Relaxed point defects in B2CS (I-42d)

Each is one defect in a periodic cell, named by the atoms that it adds and removes. Nearby atoms may have rearranged, and its site needn't be the most stable one. Unless it was free, the lattice is the bulk crystal's, which may come from another functional.

Be in place of one B atom (B91BeC46S46, charge -1), relaxed in r2SCAN+rVV10:
184
Lattice="4.144 8.288 -8.1924 8.288 -4.144 8.1924 6.216 -10.36 -4.0962" pbc="T T T"
B 9.328 -4.903 -9.224
B 11.418 -3.374 -9.218
B 9.309 -0.726 -9.199
B 7.245 0.774 -9.215
C 12.435 -4.154 -8.184
C 8.289 -4.136 -8.199
S 10.362 -2.065 -8.201
C 8.266 0.008 -8.173
S 6.209 2.074 -8.188
B 7.524 -5.173 -7.175
B 11.666 -5.184 -7.166
B 9.063 -3.098 -7.177
B 13.205 -3.113 -7.167
B 7.508 -1.033 -7.162
B 11.663 -1.042 -7.173
B 9.05 1.045 -7.166
B 7.514 3.111 -7.168
B 4.911 5.185 -7.176
C 8.291 -6.206 -6.155
C 12.432 -6.219 -6.143
S 6.216 -4.145 -6.142
S 10.36 -4.142 -6.147
S 14.507 -4.146 -6.141
C 8.285 -2.071 -6.145
C 12.432 -2.076 -6.147
S 6.207 -0.001 -6.14
S 10.355 -0.002 -6.148
C 8.282 2.076 -6.142
S 6.211 4.144 -6.146
C 4.151 6.219 -6.148
B 7.275 -6.985 -5.119
B 11.397 -6.985 -5.12
B 9.329 -5.445 -5.124
B 13.469 -5.448 -5.12
B 7.252 -2.844 -5.12
B 11.396 -2.844 -5.123
B 5.174 -1.302 -5.119
B 9.324 -1.303 -5.123
B 13.467 -1.31 -5.123
B 7.248 1.304 -5.122
B 11.391 1.296 -5.124
B 5.178 2.843 -5.123
B 9.32 2.842 -5.12
B 7.253 5.443 -5.121
S 8.325 -8.263 -4.115
C 6.225 -6.218 -4.09
C 10.37 -6.205 -4.096
C 14.501 -6.217 -4.096
S 16.582 -4.153 -4.094
S 8.287 -4.145 -4.096
S 12.435 -4.142 -4.095
C 6.213 -2.073 -4.097
C 10.357 -2.074 -4.098
C 14.504 -2.069 -4.093
S 4.139 -0.003 -4.095
S 8.284 -0.002 -4.099
S 12.431 -0.01 -4.105
C 6.214 2.072 -4.1
C 10.354 2.066 -4.102
S 4.144 4.146 -4.099
S 8.281 4.143 -4.098
Be 6.937 -9.324 -3.071
B 11.126 -9.326 -3.071
B 9.596 -7.251 -3.089
B 13.734 -7.254 -3.074
B 17.892 -7.253 -3.096
B 6.986 -5.185 -3.065
B 11.134 -5.175 -3.073
B 15.278 -5.18 -3.072
B 5.444 -3.108 -3.07
B 9.589 -3.112 -3.075
B 13.736 -3.107 -3.072
B 2.834 -1.038 -3.071
B 6.981 -1.038 -3.073
B 11.127 -1.04 -3.075
B 5.443 1.04 -3.074
B 9.587 1.031 -3.075
B 2.843 3.109 -3.076
B 6.983 3.106 -3.073
B 11.122 3.097 -3.076
B 9.582 5.176 -3.078
B 5.461 -7.252 -3.047
C 14.503 -8.291 -2.051
S 16.58 -6.207 -2.052
S 8.284 -2.076 -2.05
C 2.069 -0.001 -2.051
C 6.211 -0.001 -2.052
C 10.354 -0.007 -2.051
S 12.427 2.048 -2.067
S 4.15 2.069 -2.055
S 8.282 2.066 -2.051
C 10.339 4.135 -2.068
S 8.325 -10.384 -2.028
C 10.363 -8.288 -2.049
C 6.157 -8.205 -1.965
S 4.124 -6.203 -2.049
S 8.287 -6.22 -2.048
S 12.431 -6.217 -2.047
C 6.213 -4.144 -2.047
C 10.357 -4.145 -2.047
C 14.5 -4.144 -2.048
S 4.14 -2.072 -2.047
S 12.428 -2.073 -2.046
C 14.492 0.009 -2.048
B 9.325 -9.069 -1.023
B 13.469 -9.059 -1.023
B 7.238 -7.515 -1.009
B 11.396 -7.525 -1.023
B 15.546 -7.513 -1.037
B 5.173 -4.913 -1.023
B 9.317 -4.92 -1.028
B 13.466 -4.914 -1.024
B 3.097 -3.367 -1.018
B 7.248 -3.378 -1.022
B 11.392 -3.376 -1.024
B 5.176 -0.768 -1.023
B 9.317 -0.775 -1.027
B 13.462 -0.766 -1.023
B 3.106 0.778 -1.023
B 7.247 0.765 -1.026
B 11.389 0.767 -1.026
B 9.318 3.369 -1.026
C 12.372 4.06 -0.081
S 10.371 -10.358 0.008
S 14.505 -10.359 0.003
C 8.288 -8.289 0.004
C 12.432 -8.292 0.004
S 6.215 -6.192 0.017
S 10.358 -6.219 0.001
S 14.503 -6.217 -0.001
C 4.137 -4.141 0.001
C 8.284 -4.147 0.002
C 12.427 -4.146 0
S 2.069 -2.066 0.003
S 6.212 -2.076 0.001
S 10.356 -2.073 0.002
C 4.145 -0.002 0.002
C 8.277 -0.011 -0.002
C 12.425 -0.001 0
S 6.215 2.07 0
S 10.339 2.057 0
B 13.209 -11.403 1.035
B 11.668 -9.334 1.03
B 9.054 -7.255 1.025
B 13.202 -7.254 1.025
B 7.508 -5.176 1.033
B 11.658 -5.184 1.023
B 4.915 -3.114 1.026
B 9.053 -3.11 1.024
B 13.196 -3.108 1.023
B 3.38 -1.038 1.043
B 7.512 -1.042 1.024
B 11.658 -1.035 1.025
B 9.05 1.032 1.011
S 10.361 -8.291 2.049
C 8.285 -6.217 2.049
C 12.429 -6.218 2.048
S 10.355 -4.146 2.048
C 8.285 -2.074 2.049
C 12.427 -2.073 2.048
S 6.216 -0.002 2.049
S 10.355 0.001 2.048
S 14.507 -12.438 2.057
C 12.438 -10.363 2.057
S 6.22 -4.139 2.056
C 4.155 -2.083 2.051
B 13.454 -13.78 3.054
B 11.404 -11.134 3.085
B 13.474 -9.599 3.082
B 11.394 -6.988 3.074
B 9.319 -5.45 3.074
B 7.25 -2.842 3.078
B 11.392 -2.843 3.072
B 5.183 -1.306 3.077
B 9.322 -1.302 3.072
S 12.43 -8.288 4.101
C 10.355 -6.219 4.096
S 8.285 -4.146 4.098
C 6.218 -2.072 4.103
C 10.357 -2.072 4.095
B 11.122 -9.32 5.134
B 9.575 -7.257 5.113
B 9.589 -3.106 5.125
B 9.307 -4.919 7.155

Be in place of one B atom (B91BeC46S46, atomic moments summing to 0.7 μB), loosely relaxed in r2SCAN+rVV10:
184
Lattice="4.144 8.288 -8.1924 8.288 -4.144 8.1924 6.216 -10.36 -4.0962" pbc="T T T"
B 9.327 -4.906 -9.219
B 11.415 -3.375 -9.212
B 9.301 -0.732 -9.194
B 7.243 0.773 -9.215
C 12.434 -4.152 -8.183
C 8.289 -4.136 -8.196
S 10.361 -2.063 -8.196
C 8.26 0.007 -8.169
S 6.208 2.076 -8.188
B 7.524 -5.173 -7.173
B 11.666 -5.184 -7.164
B 9.061 -3.1 -7.173
B 13.204 -3.11 -7.167
B 7.504 -1.035 -7.157
B 11.662 -1.039 -7.169
B 9.052 1.042 -7.166
B 7.516 3.111 -7.17
B 4.911 5.185 -7.174
C 8.291 -6.207 -6.154
C 12.433 -6.218 -6.143
S 6.217 -4.144 -6.142
S 10.36 -4.141 -6.147
S 14.504 -4.143 -6.144
C 8.286 -2.07 -6.142
C 12.432 -2.073 -6.145
S 6.208 0 -6.138
S 10.357 0 -6.146
C 8.284 2.077 -6.142
S 6.211 4.147 -6.145
C 4.149 6.222 -6.146
B 7.27 -6.983 -5.121
B 11.4 -6.986 -5.12
B 9.329 -5.445 -5.123
B 13.467 -5.446 -5.12
B 7.253 -2.843 -5.119
B 11.396 -2.843 -5.122
B 5.177 -1.303 -5.118
B 9.325 -1.302 -5.121
B 13.469 -1.306 -5.123
B 7.251 1.303 -5.122
B 11.393 1.299 -5.124
B 5.179 2.843 -5.123
B 9.321 2.846 -5.122
B 7.253 5.445 -5.123
S 8.327 -8.262 -4.124
C 6.223 -6.219 -4.091
C 10.371 -6.207 -4.098
C 14.5 -6.216 -4.096
S 16.575 -4.151 -4.096
S 8.289 -4.145 -4.095
S 12.434 -4.142 -4.096
C 6.215 -2.072 -4.095
C 10.359 -2.073 -4.096
C 14.504 -2.069 -4.094
S 4.143 -0.001 -4.097
S 8.287 0 -4.097
S 12.431 -0.005 -4.102
C 6.217 2.073 -4.1
C 10.356 2.068 -4.101
S 4.145 4.147 -4.097
S 8.281 4.145 -4.1
Be 6.991 -9.309 -3.052
B 11.136 -9.325 -3.071
B 13.733 -7.252 -3.071
B 5.45 -7.25 -3.059
B 9.605 -7.25 -3.083
B 17.883 -7.249 -3.074
B 6.988 -5.184 -3.067
B 11.135 -5.176 -3.072
B 15.276 -5.179 -3.072
B 5.448 -3.108 -3.071
B 9.591 -3.111 -3.073
B 13.733 -3.107 -3.073
B 2.844 -1.035 -3.074
B 6.988 -1.037 -3.072
B 11.13 -1.037 -3.074
B 5.447 1.039 -3.076
B 9.589 1.035 -3.074
B 2.843 3.109 -3.076
B 6.984 3.109 -3.074
B 11.124 3.106 -3.078
B 9.575 5.182 -3.084
C 10.364 -8.288 -2.05
C 2.074 0.001 -2.053
C 6.215 0 -2.052
C 10.355 -0.003 -2.051
S 4.154 2.069 -2.058
S 8.283 2.069 -2.052
S 12.423 2.057 -2.063
C 10.331 4.138 -2.073
S 8.329 -10.39 -2.022
C 14.502 -8.289 -2.049
C 6.133 -8.203 -1.964
S 4.122 -6.204 -2.049
S 8.288 -6.223 -2.049
S 12.431 -6.217 -2.047
S 16.574 -6.207 -2.048
C 6.215 -4.144 -2.047
C 10.358 -4.146 -2.048
C 14.498 -4.143 -2.047
S 4.143 -2.071 -2.048
S 8.288 -2.075 -2.049
S 12.429 -2.071 -2.046
C 14.494 0.01 -2.048
B 9.336 -9.062 -1.016
B 13.468 -9.058 -1.021
B 7.252 -7.52 -1.012
B 11.399 -7.522 -1.02
B 15.541 -7.515 -1.029
B 5.176 -4.913 -1.026
B 9.322 -4.918 -1.024
B 13.466 -4.913 -1.022
B 3.102 -3.368 -1.023
B 7.252 -3.377 -1.023
B 11.393 -3.376 -1.024
B 5.182 -0.767 -1.024
B 9.321 -0.774 -1.024
B 13.463 -0.766 -1.024
B 3.12 0.776 -1.029
B 7.251 0.767 -1.024
B 11.392 0.772 -1.023
B 9.316 3.372 -1.025
C 12.345 4.046 -0.1
S 10.373 -10.357 0.01
S 14.506 -10.358 0.002
C 8.29 -8.291 0.003
C 12.433 -8.291 0.005
S 6.211 -6.2 0.012
S 10.359 -6.219 0.002
S 14.501 -6.217 0.002
C 4.138 -4.14 0
C 8.286 -4.147 0.002
C 12.427 -4.145 0.001
S 2.07 -2.064 0.003
S 6.216 -2.074 0
S 10.358 -2.072 0.001
C 4.148 0 0.002
C 8.282 -0.007 -0.003
C 12.426 0.002 0.001
S 6.218 2.071 0.001
S 10.339 2.063 0.001
B 13.205 -11.399 1.031
B 11.669 -9.331 1.031
B 9.059 -7.255 1.027
B 13.201 -7.253 1.027
B 7.514 -5.177 1.031
B 11.661 -5.182 1.025
B 4.918 -3.113 1.025
B 9.056 -3.109 1.024
B 13.197 -3.109 1.024
B 3.388 -1.037 1.039
B 7.516 -1.04 1.026
B 11.659 -1.035 1.025
B 9.049 1.031 1.022
C 8.286 -6.217 2.048
C 12.431 -6.217 2.05
S 10.357 -4.146 2.048
C 4.155 -2.08 2.049
C 8.288 -2.073 2.049
C 12.429 -2.07 2.048
S 6.219 -0.001 2.049
S 10.357 0.003 2.049
S 14.505 -12.438 2.052
C 12.439 -10.362 2.056
S 10.363 -8.29 2.051
S 6.218 -4.14 2.054
B 13.446 -13.761 3.05
B 11.399 -11.13 3.078
B 13.475 -9.597 3.079
B 11.396 -6.986 3.073
B 9.321 -5.449 3.072
B 7.25 -2.84 3.075
B 11.394 -2.843 3.071
B 5.184 -1.304 3.074
B 9.323 -1.302 3.073
S 12.431 -8.287 4.1
C 10.358 -6.216 4.096
S 8.285 -4.144 4.098
C 6.217 -2.069 4.1
C 10.359 -2.072 4.095
B 11.123 -9.319 5.128
B 9.584 -7.253 5.113
B 9.587 -3.108 5.12
B 9.326 -4.913 7.156
